Relaxed point defects in Sm4Pd2ZnCdO12 (P-1)

Each is one defect in a periodic cell, named by the atoms that it adds and removes. Nearby atoms may have rearranged, and its site needn't be the most stable one. Unless it was free, the lattice is the bulk crystal's, which may come from another functional.

One interstitial Pd atom (Cd4O48Pd9Sm16Zn4, charge +2), loosely relaxed in r2SCAN:
81
Lattice="-10.8663 -0.0115 0.0093 -5.432 -5.8143 -7.8065 5.44 -5.8477 7.8196" pbc="T T T"
O -11.898 -6.306 -6.188
O -5.828 -6.054 -5.878
Sm -8.053 -5.553 -5.889
Sm -13.989 -5.379 -5.837
Pd -11.045 -4.882 -5.11
O -9.14 -7.089 -4.45
O -3.739 -7.037 -4.317
O -4.398 -4.01 -4.303
O -10.007 -3.568 -4.117
Pd -2.739 -8.751 -3.855
Pd -8.141 -8.73 -3.907
Zn -5.433 -5.849 -3.855
O -12.509 -4.693 -3.583
O -6.529 -7.56 -3.494
O -7.214 -4.653 -3.507
O -11.947 -7.713 -3.396
Zn -10.528 -6.477 -3.29
Sm -5.569 -9.159 -2.081
O -8.93 -8.373 -2.105
Sm -5.536 -3.317 -2.107
O -3.334 -2.674 -2.095
O -8.78 -2.585 -2.086
O -3.376 -8.463 -1.985
Sm -2.61 -6.237 -1.963
Sm -10.967 -3.288 -1.992
Sm -7.854 -6.217 -1.878
O -4.817 -5.579 -1.924
Sm -11.064 -9.245 -1.834
O -10.069 -5.474 -1.801
O -6.422 -1.601 -0.846
O -6.99 -10.526 -0.665
O -6.282 -7.528 -0.469
O -0.928 -7.485 -0.476
O -1.571 -4.763 -0.51
O -6.973 -4.686 -0.485
O -0.93 -1.702 -0.484
O -1.74 -10.696 -0.355
Cd -8.149 -8.764 -0.058
Pd -10.806 -5.806 0.035
Pd -5.39 -5.766 0.001
Cd -8.082 -2.851 -0.015
Cd -2.718 -2.915 -0.017
Cd -2.81 -8.77 0.071
O -9.212 -0.997 0.33
O -10.009 -9.926 0.44
O -9.175 -6.858 0.479
O -3.768 -6.825 0.481
O -9.857 -4.129 0.55
O -4.481 -4.097 0.51
O -3.953 -1.151 0.539
O -4.558 -10.221 0.999
O -0.541 -6.021 1.929
O -6.054 -5.879 1.924
O -2.049 -9.107 2.049
O -7.51 -9.016 2.011
Sm 0.101 -8.262 1.977
Sm -5.364 -8.024 1.977
Sm -8.314 -5.397 2.02
Sm -2.74 -5.36 1.979
Sm -5.341 -2.577 2.003
Sm 0.18 -2.521 1.971
O -7.556 -3.185 2.097
O -2.003 -3.117 2.063
O -3.656 -6.931 3.448
O 1.704 -7.038 3.481
O -4.308 -4.065 3.483
O 1.062 -4.027 3.543
Pd -8.135 -8.758 3.87
Pd -2.711 -8.705 3.878
Zn -5.438 -5.722 3.895
Zn 0.028 -5.858 3.964
O -1.005 -7.673 4.154
O -6.537 -7.571 4.256
O -1.672 -4.647 4.29
O -7.153 -4.635 4.403
Sm -2.674 -6.213 5.746
Sm 2.871 -6.293 5.795
O -4.921 -5.639 5.863
O 0.729 -5.523 5.91
Pd -0.062 -5.904 7.727
Pd -5.444 -5.868 7.79

One interstitial Pd atom (Cd4O48Pd9Sm16Zn4, charge +3, atomic moments summing to 0.9 μB), loosely relaxed in r2SCAN:
81
Lattice="-10.8663 -0.0115 0.0093 -5.432 -5.8143 -7.8065 5.44 -5.8477 7.8196" pbc="T T T"
O -11.933 -6.25 -6.196
O -5.854 -6.062 -5.872
Sm -8.069 -5.56 -5.866
Sm -14.082 -5.449 -5.82
Pd -11.141 -4.773 -5.143
O -9.19 -7.061 -4.432
O -3.795 -7.061 -4.293
O -4.386 -4.003 -4.295
O -9.85 -3.887 -4.024
Pd -8.173 -8.72 -3.902
Pd -2.754 -8.747 -3.843
Zn -5.471 -5.857 -3.827
O -6.578 -7.548 -3.457
O -12.493 -4.696 -3.542
O -7.179 -4.634 -3.462
O -11.99 -7.683 -3.346
Zn -10.587 -6.437 -3.304
Sm -5.583 -9.151 -2.086
O -8.928 -8.403 -2.084
Sm -5.526 -3.32 -2.089
O -3.306 -2.673 -2.129
O -8.784 -2.575 -2.089
O -3.39 -8.473 -1.971
Sm -2.631 -6.248 -1.904
O -4.836 -5.584 -1.919
Sm -10.948 -3.303 -1.947
Sm -11.067 -9.235 -1.819
Sm -7.902 -6.225 -1.848
O -10.12 -5.504 -1.773
O -6.434 -1.588 -0.843
O -6.993 -10.522 -0.698
O -0.967 -1.687 -0.516
O -1.755 -10.692 -0.364
O -6.27 -7.546 -0.4
O -0.925 -7.513 -0.404
O -1.593 -4.777 -0.431
O -7.017 -4.714 -0.44
Cd -8.148 -8.789 -0.03
Pd -5.404 -5.753 -0.001
Cd -2.74 -2.887 -0.024
Cd -8.083 -2.846 -0.021
Cd -2.814 -8.781 0.076
Pd -10.812 -5.822 0.067
O -9.268 -1.043 0.343
O -4.536 -4.04 0.428
O -10.012 -9.939 0.467
O -9.149 -6.866 0.47
O -3.747 -6.789 0.451
O -9.876 -4.118 0.522
O -3.982 -1.135 0.559
O -4.602 -10.191 1.003
O -6.048 -5.871 1.928
O -7.407 -9.166 2.025
Sm 0.075 -8.271 1.99
Sm -5.285 -7.965 1.954
O -0.517 -6.015 1.97
Sm -8.31 -5.367 1.999
Sm -2.707 -5.336 1.971
Sm -5.354 -2.572 1.994
Sm 0.156 -2.537 1.977
O -2.067 -9.123 2.057
O -7.573 -3.146 2.103
O -2.043 -3.077 2.06
O -3.667 -6.965 3.418
O -4.314 -4.069 3.448
O 1.752 -7.056 3.455
O 1.061 -4.037 3.543
Pd -8.103 -8.782 3.859
Pd -2.7 -8.72 3.888
Zn -5.432 -5.719 3.898
Zn 0.048 -5.863 3.969
O -1.026 -7.655 4.168
O -6.451 -7.645 4.209
O -1.692 -4.623 4.267
O -7.147 -4.625 4.393
Sm -2.678 -6.199 5.724
Sm 2.891 -6.283 5.764
O -4.93 -5.635 5.865
O 0.73 -5.536 5.907
Pd -0.078 -5.89 7.717
Pd 5.397 -5.86 7.781

One interstitial Pd atom (Cd4O48Pd9Sm16Zn4, charge +1, atomic moments summing to 0.9 μB), loosely relaxed in r2SCAN:
81
Lattice="-10.8663 -0.0115 0.0093 -5.432 -5.8143 -7.8065 5.44 -5.8477 7.8196" pbc="T T T"
O -11.907 -6.361 -6.234
O -5.884 -6.058 -5.883
Sm -8.095 -5.493 -5.889
Sm -13.957 -5.372 -5.83
Pd -11.034 -4.969 -5.099
O -9.131 -7.07 -4.437
O -3.733 -7.028 -4.33
O -4.417 -4.01 -4.3
O -9.97 -3.621 -4.138
Pd -8.134 -8.732 -3.899
Pd -2.735 -8.745 -3.864
Zn -5.432 -5.844 -3.87
O -6.509 -7.565 -3.49
O -12.563 -4.655 -3.54
O -7.206 -4.659 -3.514
O -11.944 -7.72 -3.393
Zn -10.536 -6.475 -3.277
Sm -5.567 -9.167 -2.068
O -8.923 -8.368 -2.095
Sm -5.547 -3.319 -2.113
O -3.362 -2.652 -2.081
O -8.784 -2.604 -2.075
O -3.383 -8.447 -2.006
Sm -2.608 -6.226 -1.963
Sm -10.974 -3.303 -2.029
Sm -7.848 -6.219 -1.894
O -4.814 -5.578 -1.923
Sm -11.052 -9.254 -1.843
O -10.058 -5.475 -1.79
O -6.414 -1.62 -0.84
O -7.013 -10.539 -0.663
O -6.292 -7.522 -0.478
O -0.922 -7.485 -0.492
O -1.567 -4.757 -0.511
O -6.972 -4.687 -0.496
O -0.917 -1.711 -0.5
O -1.724 -10.686 -0.369
Cd -8.15 -8.762 -0.049
Cd -2.813 -8.766 0.048
Pd -10.808 -5.806 0.04
Pd -5.392 -5.769 0.004
Cd -8.084 -2.854 -0.002
Cd -2.713 -2.909 -0.014
O -9.224 -1.011 0.367
O -10.006 -9.931 0.458
O -9.183 -6.865 0.496
O -3.772 -6.824 0.488
O -4.473 -4.104 0.528
O -3.935 -1.126 0.53
O -9.854 -4.136 0.573
O -4.557 -10.134 0.854
O -0.564 -6.023 1.918
O -6.052 -5.914 1.923
O -2.051 -9.067 2.044
O -7.514 -9.014 2.026
Sm 0.104 -8.252 1.989
Sm -5.354 -8.077 1.98
Sm -8.304 -5.4 2.027
Sm -2.755 -5.367 1.997
Sm -5.323 -2.561 2.003
Sm 0.167 -2.51 1.972
O -7.527 -3.201 2.098
O -2.01 -3.131 2.064
O 1.695 -6.982 3.478
O -3.669 -6.93 3.466
O -4.32 -4.064 3.507
O 1.058 -4.006 3.539
Pd -8.16 -8.747 3.887
Pd -2.704 -8.703 3.885
Zn -5.435 -5.753 3.898
Zn 0.032 -5.852 3.961
O -0.985 -7.645 4.168
O -6.533 -7.571 4.26
O -1.654 -4.676 4.29
O -7.154 -4.634 4.407
Sm -2.656 -6.232 5.74
Sm 2.868 -6.29 5.798
O -4.901 -5.642 5.874
O 0.741 -5.509 5.905
Pd -0.062 -5.898 7.712
Pd -5.444 -5.871 7.798

O in place of one Sm atom (Cd4O49Pd8Sm15Zn4, charge -1), loosely relaxed in r2SCAN:
80
Lattice="-10.8663 -0.0115 0.0093 -5.432 -5.8143 -7.8065 5.44 -5.8477 7.8196" pbc="T T T"
Pd -5.446 -5.778 -7.71
O -6.2 -6.081 -5.862
O -11.02 -6.042 -5.902
O -14.033 -6.346 -5.738
Sm -8.459 -5.416 -5.739
O -3.735 -7.052 -4.601
O -9.851 -3.983 -4.261
O -9.152 -7.073 -4.218
O -4.509 -3.894 -4.184
Zn -11.122 -5.717 -3.97
Zn -5.503 -5.656 -4.035
O -11.94 -7.592 -3.532
O -6.48 -7.635 -3.534
O -7.228 -4.634 -3.405
O -12.582 -4.53 -3.253
O -3.393 -8.429 -2.163
O -3.481 -2.581 -2.072
Sm -10.914 -9.186 -1.971
Sm -5.582 -9.13 -1.976
O -8.676 -8.604 -1.965
O -4.864 -5.634 -1.986
Sm -5.609 -3.376 -2
Sm -10.93 -3.342 -1.956
O -8.777 -2.574 -2.011
Sm -8.08 -6.343 -1.917
Sm -2.608 -6.21 -1.936
O -10.274 -5.594 -1.924
O -1.589 -10.689 -0.569
O -6.945 -10.593 -0.613
O -0.971 -7.478 -0.606
O -6.353 -1.658 -0.554
O -6.383 -7.575 -0.43
O -7.107 -4.849 -0.421
O -1.648 -4.793 -0.38
O -0.705 -1.824 -0.306
Cd -2.646 -8.792 -0.055
Cd -2.706 -2.896 -0.095
Pd -5.43 -5.854 -0.026
Pd -10.86 -5.848 -0.005
Cd -8.113 -2.882 0.048
Cd -8.203 -9.058 0.216
O -3.67 -0.965 0.31
O -4.459 -9.924 0.439
O -10.254 -9.778 0.381
O -9.222 -6.932 0.391
O -3.752 -6.868 0.357
O -4.523 -4.12 0.449
O -9.903 -4.151 0.514
O -9.251 -1.033 0.868
Sm -5.303 -8.322 1.945
O -5.931 -6.063 1.94
O -0.644 -6.073 1.897
Sm -8.178 -5.502 1.892
Sm -2.889 -5.423 1.936
Sm 0.091 -8.306 2.046
O -7.344 -3.297 2.039
O -2.267 -3.159 2.032
Sm -0.097 -2.598 1.978
Sm -5.231 -2.478 2.022
O -2.103 -9.061 2.076
O -7.404 -8.861 2.163
O -3.722 -7.031 3.443
O 1.727 -6.999 3.42
O 1.15 -4.077 3.372
O -4.368 -4.075 3.58
Zn 0.057 -5.793 3.816
Pd -8.095 -2.954 3.824
Pd -2.733 -8.745 3.931
Pd 2.69 -8.735 3.932
Pd -2.715 -2.955 3.941
Zn -5.41 -5.895 3.999
O -1.649 -4.654 4.24
O -1.077 -7.622 4.288
O -6.543 -7.584 4.447
O -7.114 -4.62 4.385
Sm -2.48 -6.218 5.734
Sm 2.735 -6.234 5.782
O 0.573 -5.563 5.786
O -4.721 -5.636 6
Pd 0.078 -5.824 7.75

O in place of one Sm atom (Cd4O49Pd8Sm15Zn4, charge -3), loosely relaxed in r2SCAN:
80
Lattice="-10.8663 -0.0115 0.0093 -5.432 -5.8143 -7.8065 5.44 -5.8477 7.8196" pbc="T T T"
Pd -10.804 -5.765 -7.709
O -5.944 -6.091 -5.876
Sm -13.79 -5.32 -5.868
O -11.569 -6.054 -5.837
Sm -8.096 -5.258 -5.799
O -3.665 -6.977 -4.384
O -9.095 -6.894 -4.354
O -4.33 -4.01 -4.239
O -9.866 -3.946 -4.248
Pd -13.552 -8.707 -3.884
Pd -8.176 -8.683 -3.88
Zn -10.834 -5.768 -3.938
Zn -5.372 -5.792 -3.882
Pd -13.533 -2.942 -3.869
O -11.856 -7.63 -3.514
O -6.482 -7.575 -3.534
O -7.185 -4.577 -3.488
O -12.523 -4.635 -3.41
Sm -5.58 -9.281 -2.106
O -3.437 -8.38 -2.086
O -8.803 -8.417 -2.031
Sm -8.009 -6.212 -1.974
Sm -2.539 -6.21 -2.027
O -10.226 -5.515 -1.965
Sm -11.006 -3.329 -1.951
Sm -5.538 -3.314 -2.021
O -3.334 -2.675 -2.021
Sm -10.933 -9.201 -1.945
O -4.744 -5.54 -1.88
O -8.843 -2.612 -1.943
O -0.952 -7.441 -0.719
O -6.298 -7.54 -0.564
O -6.919 -4.684 -0.622
O -6.273 -1.671 -0.463
O -0.96 -1.727 -0.474
O -6.985 -10.553 -0.429
O -1.637 -10.644 -0.437
O -1.649 -4.826 -0.401
Cd -2.673 -8.704 -0.083
Pd -10.816 -5.842 -0.051
Pd -5.415 -5.818 0.033
Cd -8.179 -8.629 0.107
Cd -8.072 -2.946 0.067
Cd -2.762 -2.934 0.063
O -9.009 -6.623 0.237
O -9.81 -10.05 0.37
O -9.189 -1.056 0.429
O -9.957 -4.111 0.531
O -3.822 -6.874 0.624
O -3.748 -1.001 0.608
O -4.394 -9.951 0.679
O -4.491 -4.16 0.673
O -0.971 -9.18 1.904
O -6.198 -6.079 1.915
O -0.429 -6.109 1.855
Sm -5.289 -8.254 2.024
Sm 0.119 -2.478 2.005
O -7.42 -9.041 2.108
O -2.337 -8.653 2.13
Sm -2.599 -5.489 2.088
Sm -8.505 -5.428 2.129
O -7.434 -3.281 2.107
O -2.039 -3.217 2.102
Sm -5.293 -2.429 2.057
Zn 0.056 -7.763 2.835
O 1.783 -7.116 3.54
O 1.092 -3.92 3.535
O -3.773 -6.939 3.562
O -4.422 -3.968 3.604
Zn -5.486 -5.777 3.856
Pd -2.808 -8.68 4.023
O -6.466 -7.626 4.331
O -1.193 -7.591 4.439
O -7.171 -4.64 4.421
O -1.837 -4.583 4.384
Sm 2.828 -6.279 5.853
Sm -2.559 -6.207 5.9
O -4.838 -5.654 5.879
O 0.734 -5.548 6.075
Pd -5.399 -5.874 7.799

O in place of one Sm atom (Cd4O49Pd8Sm15Zn4, charge -5), loosely relaxed in r2SCAN:
80
Lattice="-10.8663 -0.0115 0.0093 -5.432 -5.8143 -7.8065 5.44 -5.8477 7.8196" pbc="T T T"
Cd -13.527 -5.331 -6.223
O -6.085 -6.004 -5.951
O -11.332 -5.921 -5.905
Sm -8.295 -5.243 -5.902
O -3.666 -7.241 -4.469
O -9.662 -3.869 -4.491
O -9.094 -6.994 -4.388
Zn -5.364 -5.193 -4.315
O -3.411 -4.869 -4.178
Zn -10.632 -5.902 -3.804
O -11.852 -7.72 -3.578
O -6.466 -7.692 -3.525
O -7.166 -4.608 -3.49
O -12 -4.742 -3.297
Sm -2.66 -6.115 -2.449
Sm -10.863 -9.273 -2.073
O -3.375 -8.433 -2.105
Sm -10.885 -3.309 -2.09
O -8.711 -2.585 -2.087
O -3.562 -2.64 -2.087
O -8.687 -8.586 -2.045
Sm -5.731 -3.285 -1.965
Sm -5.573 -9.198 -1.94
Sm -7.84 -6.411 -1.874
O -9.928 -5.489 -1.86
O -4.826 -5.5 -1.82
O -0.678 -7.567 -0.623
O -1.014 -1.783 -0.589
O -1.748 -4.99 -0.5
O -6.937 -10.571 -0.437
O -1.736 -10.637 -0.45
O -6.314 -7.563 -0.448
O -7.031 -4.75 -0.442
O -6.286 -1.739 -0.318
Cd -2.631 -8.556 -0.054
Pd -10.801 -5.781 -0.079
Cd -2.742 -3.05 -0.09
Cd -8.186 -2.884 0.034
O -9.978 -10.06 0.128
Pd -5.417 -5.853 0.07
O -9.088 -6.711 0.312
O -4.448 -9.906 0.42
O -9.267 -1.009 0.372
O -10.026 -4.031 0.515
O -3.717 -1.062 0.475
O -3.932 -6.993 0.715
O -4.485 -4.19 0.691
Sm 0.468 -8.293 1.409
O -0.548 -6.132 1.85
O -8.049 -8.855 1.888
Sm -5.763 -8.515 1.85
O -6.14 -6.218 1.939
Sm -8.276 -5.382 1.943
O -1.873 -8.911 2
Sm -2.762 -5.467 1.986
O -2.043 -3.222 2.016
Sm -5.262 -2.419 1.999
O -7.386 -3.278 2.052
Sm 0.101 -2.409 2.066
O 0.392 -9.018 3.54
O -4.359 -4.066 3.537
O 1.077 -4.063 3.454
O -3.654 -6.891 3.572
O 1.86 -6.734 3.575
Pd 2.298 -8.694 3.78
Zn -5.489 -5.982 3.814
Pd -2.63 -8.617 3.857
Zn 0.021 -5.931 3.886
Pd -8.096 -3.028 3.889
Pd -2.685 -2.946 3.889
O -6.597 -7.842 4.172
O -1.69 -4.63 4.339
O -7.051 -4.726 4.393
O -1.221 -7.33 4.605
Sm 2.859 -6.332 5.779
O -4.982 -5.802 5.804
Sm -2.699 -6.113 5.901
O 0.685 -5.583 5.876
Pd 5.343 -5.897 7.72
Pd 0.096 -5.836 7.801

O in place of one Sm atom (Cd4O49Pd8Sm15Zn4, charge -2, atomic moments summing to 0.9 μB), loosely relaxed in r2SCAN:
80
Lattice="-10.8663 -0.0115 0.0093 -5.432 -5.8143 -7.8065 5.44 -5.8477 7.8196" pbc="T T T"
Pd -10.831 -5.764 -7.71
O -5.968 -6.11 -5.878
O -11.553 -6.061 -5.83
Sm -13.74 -5.367 -5.817
Sm -8.138 -5.315 -5.796
O -3.686 -6.989 -4.377
O -9.117 -6.916 -4.354
O -9.819 -3.966 -4.282
O -4.29 -4.056 -4.23
Pd -13.563 -8.706 -3.889
Pd -8.186 -8.69 -3.874
Zn -10.829 -5.779 -3.93
Zn -5.394 -5.805 -3.876
Pd -13.525 -2.941 -3.876
O -11.876 -7.617 -3.517
O -6.499 -7.581 -3.523
O -7.164 -4.593 -3.475
O -12.518 -4.634 -3.416
Sm -5.582 -9.271 -2.102
O -3.434 -8.391 -2.084
Sm -10.97 -9.173 -1.993
O -8.818 -8.44 -2.015
Sm -8.012 -6.221 -1.967
Sm -2.551 -6.209 -2.027
O -10.229 -5.52 -1.968
Sm -11 -3.332 -1.966
Sm -5.529 -3.328 -1.999
O -3.326 -2.655 -2.029
O -8.832 -2.623 -1.995
O -4.757 -5.553 -1.88
O -0.958 -7.444 -0.707
O -6.312 -7.54 -0.552
O -6.939 -4.689 -0.598
O -6.296 -1.671 -0.46
O -0.93 -1.691 -0.482
O -1.655 -10.648 -0.394
O -7.026 -10.548 -0.431
O -1.656 -4.813 -0.407
Cd -2.687 -8.702 -0.077
Pd -10.826 -5.834 -0.053
Pd -5.421 -5.823 0.034
Cd -8.099 -2.928 0.047
Cd -2.746 -2.915 0.045
Cd -8.188 -8.629 0.119
O -9.035 -6.639 0.253
O -9.907 -10.03 0.432
O -9.188 -1.026 0.42
O -9.965 -4.095 0.504
O -3.824 -6.884 0.62
O -4.489 -4.151 0.637
O -3.781 -1.009 0.586
O -4.404 -9.954 0.677
O -0.458 -6.052 1.849
O -6.179 -6.076 1.922
O -0.79 -9.176 2.017
Sm -5.301 -8.261 2.03
Sm 0.11 -2.494 2.019
Sm -5.303 -2.447 2.045
O -7.427 -9.064 2.103
O -2.177 -8.726 2.093
Sm -2.64 -5.454 2.063
Sm -8.469 -5.414 2.106
O -7.454 -3.257 2.094
O -2.063 -3.187 2.097
Zn 0.07 -7.613 2.882
O 1.82 -7.09 3.541
O -3.738 -6.966 3.535
O 1.095 -3.937 3.534
O -4.419 -3.986 3.584
Zn -5.464 -5.789 3.873
Pd -2.761 -8.7 3.994
O -6.458 -7.628 4.328
O -7.166 -4.63 4.418
O -1.831 -4.578 4.375
O -1.165 -7.598 4.454
Sm 2.801 -6.251 5.832
Sm -2.545 -6.213 5.867
O -4.829 -5.614 5.897
O 0.692 -5.558 6.068
Pd -5.411 -5.862 7.814

O in place of one Sm atom (Cd4O49Pd8Sm15Zn4, charge -4, atomic moments summing to 0.9 μB), loosely relaxed in r2SCAN:
80
Lattice="-10.8663 -0.0115 0.0093 -5.432 -5.8143 -7.8065 5.44 -5.8477 7.8196" pbc="T T T"
Cd -13.561 -5.28 -6.26
O -6.037 -5.999 -5.934
O -11.373 -5.948 -5.898
Sm -8.243 -5.269 -5.856
O -9.706 -3.884 -4.476
O -3.774 -7.13 -4.425
O -9.116 -7.008 -4.389
O -4.903 -3.562 -4.284
Zn -5.25 -5.594 -4.072
O -2.917 -4.796 -4.043
Zn -10.664 -5.902 -3.887
O -11.9 -7.693 -3.533
O -6.479 -7.645 -3.532
O -7.213 -4.629 -3.501
O -11.98 -4.81 -3.127
Sm -2.622 -6.204 -2.202
Sm -10.859 -9.251 -2.057
O -8.69 -8.589 -2.054
O -3.408 -8.454 -2.089
Sm -10.825 -3.223 -2.078
O -8.671 -2.579 -2.089
O -3.554 -2.617 -2.099
Sm -5.732 -3.311 -2.023
Sm -5.628 -9.182 -1.93
Sm -7.916 -6.4 -1.867
O -10.003 -5.463 -1.872
O -4.843 -5.538 -1.934
O -0.739 -7.555 -0.586
O -0.979 -1.771 -0.58
O -6.953 -10.581 -0.46
O -7.05 -4.751 -0.457
O -1.74 -10.66 -0.447
O -6.346 -7.55 -0.441
O -1.791 -4.981 -0.387
O -6.268 -1.732 -0.371
Pd -10.825 -5.778 -0.065
Cd -2.747 -2.998 -0.102
Pd -5.347 -11.644 0.001
Cd -2.655 -8.639 -0.034
Pd -5.427 -5.843 0.019
Cd -8.151 -2.857 0.037
O -10.011 -10.002 0.136
O -9.126 -6.724 0.308
O -9.245 -0.981 0.346
O -4.477 -9.9 0.435
O -10.012 -4.02 0.471
O -3.723 -1.04 0.491
O -3.901 -6.958 0.598
O -4.503 -4.165 0.61
Sm 0.421 -8.302 1.523
Sm -5.729 -8.465 1.824
O -8.017 -8.84 1.889
O -6.108 -6.155 1.903
O -0.556 -6.118 1.851
Sm -2.777 -5.452 1.946
Sm -8.291 -5.384 1.932
O -1.884 -8.916 2.006
O -2.056 -3.198 2.006
Sm -5.28 -2.423 1.972
Sm 0.088 -2.423 2.018
O -7.429 -3.236 2.061
O 1.067 -4.047 3.426
O -3.668 -6.91 3.528
O 1.782 -6.781 3.527
O -4.363 -4.05 3.506
Pd 2.371 -8.691 3.79
Pd -2.645 -8.643 3.839
Zn -5.46 -5.909 3.793
Zn -0.003 -5.872 3.873
Pd -8.145 -2.97 3.892
Pd -2.691 -2.933 3.881
O -6.612 -7.809 4.166
O -1.683 -4.624 4.323
O -7.093 -4.679 4.359
O -1.167 -7.399 4.505
Sm 2.835 -6.301 5.761
O -4.965 -5.779 5.787
Sm -2.663 -6.126 5.85
O 0.665 -5.567 5.877
Pd 5.36 -5.874 7.722

O in place of one Cd atom (Cd3O49Pd8Sm16Zn4, charge -2), loosely relaxed in r2SCAN:
80
Lattice="-10.8663 -0.0115 0.0093 -5.432 -5.8143 -7.8065 5.44 -5.8477 7.8196" pbc="T T T"
Pd -10.829 -5.852 -7.737
O -6.08 -6.127 -5.896
Sm -13.682 -5.285 -5.934
O -11.44 -6.062 -5.818
Sm -8.27 -5.376 -5.81
O -9.193 -7.116 -4.534
O -3.724 -6.975 -4.315
O -9.782 -4.044 -4.348
O -4.424 -4.015 -4.309
Zn -10.775 -5.907 -3.851
Zn -5.516 -5.805 -3.878
Pd -8.137 -2.91 -3.884
Pd -2.756 -8.731 -3.832
O -12.586 -4.636 -3.54
O -11.943 -7.635 -3.422
O -6.541 -7.606 -3.384
O -7.166 -4.637 -3.286
O -9.04 -8.452 -2.27
Sm -11.026 -3.377 -2.089
O -8.892 -2.554 -2.08
O -3.4 -8.486 -1.969
Sm -2.634 -6.234 -1.996
Sm -5.541 -3.335 -1.961
O -3.364 -2.688 -2.025
Sm -11.157 -9.264 -1.875
O -10.147 -5.572 -1.905
O -4.846 -5.569 -1.891
Sm -5.693 -9.205 -1.786
Sm -7.939 -6.444 -1.615
O -8.08 -8.747 -1.241
O -1.556 -4.747 -0.586
O -0.914 -1.728 -0.632
O -0.875 -7.53 -0.478
O -1.666 -10.622 -0.438
O -6.306 -1.778 -0.359
O -7.047 -4.826 -0.251
O -7.043 -10.724 -0.234
O -6.154 -7.517 -0.247
Cd -8.187 -2.959 -0.058
Pd -10.826 -5.816 0.006
Pd -0.036 -0.037 -0.02
Pd -5.322 -5.774 0.072
Cd -2.628 -2.908 0.079
Cd -2.727 -8.68 0.157
O -3.577 -6.673 0.306
O -9.972 -10.042 0.448
O -3.643 -0.966 0.364
O -4.529 -9.937 0.538
O -9.184 -6.815 0.468
O -4.489 -4.003 0.467
O -9.24 -1.054 0.456
O -9.906 -4.157 0.598
Sm 0.384 -8.317 1.808
O -0.58 -6.115 1.931
O -7.754 -8.882 2.009
Sm -5.561 -8.359 1.975
O -5.945 -6.021 1.993
Sm -2.775 -5.452 2.026
Sm -8.226 -5.431 2.044
Sm -5.409 -2.529 1.976
O -1.866 -9.07 2.141
O -1.859 -3.289 2.091
O -7.596 -3.164 2.103
Sm 0.253 -2.48 2.056
O -3.747 -7.121 3.334
O -4.314 -4.102 3.383
O 1.683 -7.005 3.524
O 1.069 -4.079 3.553
Pd -2.713 -2.942 3.837
Pd 2.663 -8.751 3.91
Zn -5.358 -5.884 3.933
Zn -0.048 -5.859 3.93
O -6.533 -7.641 4.25
O -7.167 -4.657 4.406
O -1.747 -4.662 4.426
O -1.153 -7.558 4.494
Sm 2.762 -6.293 5.868
O -4.826 -5.61 5.871
O 0.544 -5.621 5.938
Sm -2.597 -6.207 5.965

O in place of one Cd atom (Cd3O49Pd8Sm16Zn4, charge -1, atomic moments summing to 0.9 μB), loosely relaxed in r2SCAN:
80
Lattice="-10.8663 -0.0115 0.0093 -5.432 -5.8143 -7.8065 5.44 -5.8477 7.8196" pbc="T T T"
Pd -10.839 -5.847 -7.75
O -6.08 -6.119 -5.89
Sm -13.688 -5.298 -5.935
O -11.437 -6.053 -5.829
Sm -8.273 -5.383 -5.8
O -9.169 -7.095 -4.429
O -9.783 -4.042 -4.36
O -3.722 -6.985 -4.323
O -4.425 -4.015 -4.316
Pd -2.742 -8.731 -3.851
Zn -10.8 -5.88 -3.864
Zn -5.492 -5.788 -3.897
O -12.591 -4.63 -3.537
O -11.931 -7.638 -3.446
O -6.545 -7.599 -3.355
O -7.169 -4.628 -3.297
O -8.94 -8.542 -2.113
Sm -11.043 -3.367 -2.064
O -8.898 -2.575 -2.081
O -3.344 -8.492 -1.974
Sm -2.637 -6.229 -1.993
Sm -5.527 -3.311 -1.972
O -3.356 -2.688 -2.024
Sm -11.19 -9.275 -1.888
O -10.153 -5.578 -1.92
O -4.853 -5.56 -1.9
Sm -5.582 -9.2 -1.835
Sm -7.935 -6.287 -1.724
O -8.02 -8.826 -1.125
O -1.57 -4.75 -0.567
O -0.94 -1.725 -0.61
O -1.669 -10.616 -0.451
O -0.865 -7.534 -0.49
O -6.308 -1.771 -0.374
O -6.19 -7.529 -0.312
O -7.053 -4.807 -0.29
O -7.079 -10.745 -0.242
Pd -10.825 -5.815 -0.002
Cd -8.182 -2.94 -0.043
Pd -0.041 -0.035 -0.022
Pd -5.349 -5.785 0.051
Cd -2.654 -2.919 0.084
Cd -2.713 -8.673 0.173
O -3.615 -6.692 0.315
O -9.954 -10.043 0.421
O -9.166 -6.812 0.419
O -3.688 -0.987 0.409
O -4.529 -9.933 0.517
O -4.5 -4.039 0.506
O -9.259 -1.063 0.461
O -9.918 -4.146 0.582
Sm 0.396 -8.312 1.781
O -0.586 -6.107 1.916
O -7.766 -8.887 2.003
Sm -5.57 -8.37 1.961
O -5.959 -6.042 1.972
Sm -2.789 -5.452 2.022
Sm -8.228 -5.436 2.025
Sm -5.383 -2.512 2.006
Sm 0.236 -2.478 2.043
O -1.853 -9.079 2.144
O -7.578 -3.176 2.093
O -1.918 -3.249 2.134
O -3.744 -7.116 3.339
O -4.311 -4.089 3.447
O 1.678 -7.006 3.509
O 1.052 -4.057 3.576
Pd -2.702 -8.755 3.926
Pd 2.661 -8.747 3.907
Zn -5.368 -5.889 3.921
Zn -0.049 -5.872 3.92
Pd -2.7 -2.944 3.897
O -6.536 -7.641 4.253
O -7.171 -4.666 4.386
O -1.158 -7.555 4.48
O -1.725 -4.645 4.452
Sm 2.776 -6.3 5.861
Sm -2.603 -6.237 5.95
O -4.834 -5.617 5.872
O 0.559 -5.633 5.934
